Relaxed surfaces of LaCuBiSb (P4/nmm)

Miller indices refer to the conventional cell with roughly a = 4.5 Å, c = 10.4 Å. A slab's termination, or an adsorbate's site, needn't be the most stable one. Unless it was free, the lattice is the bulk crystal's, which may come from another functional.

A (001) slab (2 Bi, 2 Cu, 2 La and 2 Sb atoms), relaxed in RPBE with the first 5 atoms held:
8
Lattice="4.5693 0 0 0 4.5693 0 0 0 23.2472" pbc="T T F"
La 1.142 1.142 6.962
Sb 3.427 3.427 7.326
Cu 3.427 1.142 9.006
Cu 1.142 3.427 9.006
Sb 1.142 1.142 10.506
La 3.427 3.427 11.518
Bi 3.427 1.142 14.237
Bi 1.142 3.427 14.237

A (001) slab with H added as an adsorbate (4 Bi, 4 Cu, 1 H, 4 La and 4 Sb atoms), relaxed in RPBE with the first 8 atoms held:
17
Lattice="4.5693 4.5693 0 -4.5693 4.5693 0 0 0 23.2472" pbc="T T F"
Bi -1.142 1.142 6.567
Bi -3.427 3.427 6.567
Bi 1.142 3.427 6.567
Bi -1.142 5.712 6.567
La -1.142 3.427 9.305
La 3.427 3.427 9.305
Sb 1.142 1.142 10.242
Sb 1.142 5.712 10.242
Cu -1.142 1.142 11.733
Cu -3.427 3.427 11.727
Cu 1.142 3.427 11.717
Cu -1.142 5.712 11.733
Sb -1.004 3.427 13.343
Sb 3.289 3.427 13.343
La -3.427 5.487 13.969
La 1.142 5.937 13.969
H -3.427 3.427 15.202

A (001) slab with H added as an adsorbate (4 Bi, 4 Cu, 1 H, 4 La and 4 Sb atoms), relaxed in RPBE with the first 8 atoms held:
17
Lattice="4.5693 4.5693 0 -4.5693 4.5693 0 0 0 23.2472" pbc="T T F"
Bi -1.142 1.142 6.567
Bi -3.427 3.427 6.567
Bi 1.142 3.427 6.567
Bi -1.142 5.712 6.567
La -1.142 3.427 9.305
La 3.427 3.427 9.305
Sb 1.142 1.142 10.242
Sb 1.142 5.712 10.242
Cu -3.443 3.464 11.742
Cu -1.179 5.728 11.742
Cu -1.098 1.135 11.75
Cu 1.15 3.383 11.75
Sb -1.156 3.441 13.335
Sb -1.14 7.994 13.362
La 1.145 5.709 13.826
La 1.127 1.157 14.14
H 0.816 1.469 16.233

A (001) slab with CH3 added as an adsorbate (4 Bi, 1 C, 4 Cu, 3 H, 4 La and 4 Sb atoms), relaxed in RPBE with the first 8 atoms held:
20
Lattice="4.5693 4.5693 0 -4.5693 4.5693 0 0 0 23.2472" pbc="T T F"
Bi -1.142 1.142 6.567
Bi -3.427 3.427 6.567
Bi 1.142 3.427 6.567
Bi -1.142 5.712 6.567
La -1.142 3.427 9.305
La 3.427 3.427 9.305
Sb 1.142 1.142 10.242
Sb 1.142 5.712 10.242
Cu -1.086 1.141 11.749
Cu 1.133 3.372 11.747
Cu -3.428 3.483 11.749
Cu -1.197 5.702 11.747
Sb 3.422 3.422 13.347
Sb -1.144 3.425 13.356
La 1.14 5.71 13.787
La 1.138 1.138 14.208
C -3.46 5.674 16.703
H 0.124 1.384 17.122
H -3.215 4.676 17.116
H -2.724 6.38 17.136

A (001) slab with CH3 added as an adsorbate (4 Bi, 1 C, 4 Cu, 3 H, 4 La and 4 Sb atoms), relaxed in RPBE with the first 8 atoms held:
20
Lattice="4.5693 4.5693 0 -4.5693 4.5693 0 0 0 23.2472" pbc="T T F"
Bi -1.142 1.142 6.567
Bi -3.427 3.427 6.567
Bi 1.142 3.427 6.567
Bi -1.142 5.712 6.567
La -1.142 3.427 9.305
La 3.427 3.427 9.305
Sb 1.142 1.142 10.242
Sb 1.142 5.712 10.242
Cu 1.142 3.432 11.714
Cu -1.135 5.717 11.734
Cu 3.419 5.717 11.734
Cu 1.142 7.986 11.731
Sb -1.003 3.44 13.329
Sb 3.288 3.44 13.329
La -3.427 5.496 13.955
La 1.142 5.961 14.035
C 1.142 7.798 15.995
H -2.53 2.733 16.425
H 0.245 7.302 16.425
H -3.427 4.222 16.495

A (001) slab (4 Bi, 4 Cu, 4 La and 4 Sb atoms), relaxed in RPBE with the first 8 atoms held:
16
Lattice="4.5693 4.5693 0 -4.5693 4.5693 0 0 0 23.2472" pbc="T T F"
Bi -1.142 1.142 6.567
Bi -3.427 3.427 6.567
Bi 1.142 3.427 6.567
Bi -1.142 5.712 6.567
La -1.142 3.427 9.305
La 3.427 3.427 9.305
Sb 1.142 1.142 10.242
Sb 1.142 5.712 10.242
Cu -1.142 1.147 11.718
Cu -3.422 3.427 11.718
Cu 1.136 3.426 11.718
Cu -1.143 5.706 11.718
Sb -1.142 3.427 13.398
Sb 3.427 3.427 13.384
La 1.142 1.142 13.762
La 1.142 5.711 13.761
